Monoclinic AcLuO2Se from first principles

This crystal was derived from Ac2O2Se (P-3m1; itself a constructed crystal) by replacing 50% of the Ac by Lu in an ordered pattern.

r2SCAN: meta-GGA DFT, gave the structure
HSE06: hybrid DFT, at the r2SCAN geometry
PBEsol: plane-wave DFT, relaxed for itself

Computing times, on virtual CPUs of a shared Intel Xeon server
Method | k-points | One run
r2SCAN | 7×7×7 | 4.1 min on 8 CPUs
PBEsol | 7×7×7 | 2.8 min on 4 CPUs
r2SCAN+D3(BJ) | 7×7×7 | 3.9 min on 4 CPUs
HSE06 | 4×4×4 | 5.6 min on 4 CPUs
HSE12s | 4×4×4 | 7.2 min on 4 CPUs
One run is the wall time to compute the 10-atom cell from scratch, at fixed geometry with those k-points, plus any analysis of its bands, orbitals and charges, which differs between methods.

Spin-orbit coupling is left out of the properties listed below, though the crystal holds Ac.

The crystal is monoclinic (C2/m). Its primitive cell in extended XYZ format, in Å:
10
Lattice="-3.9767 0 0 0 6.9414 -0.0301 1.9884 -3.4402 -7.0684" pbc="T T T"
O -1.988 -1.012 -2.681
O 0 2.168 -2.653
O 0 -2.138 -4.431
O -1.988 1.043 -4.403
Se 0 0.197 -0.067
Se 0 -0.167 -7.016
Lu -1.988 -1.093 -4.921
Lu -1.988 1.124 -2.163
Ac 0 2.335 -5.137
Ac 0 4.636 -1.976

At 0 K, r2SCAN finds no imaginary vibration at the zone centre. Its r2SCAN energy of mixing from Ac2O2Se and Lu2O2Se in the P-3m1 structure is +74 meV/atom.

Property | r2SCAN | HSE06 | PBEsol
Band gap (eV) | 2.27 | 2.83 | 1.80
Formation energy (eV/atom) | −3.284 | n/a | −3.028
Volume per atom (Å³) | 19.55 | n/a | 19.01
Mean static permittivity | 14.4 | n/a | 14.8
Bulk modulus (GPa) | n/a | n/a | 102
Harmonic-mean electron mass (m_e) | 0.469 | n/a | n/a

In r2SCAN the gap is indirect; the valence edge is mainly Se p.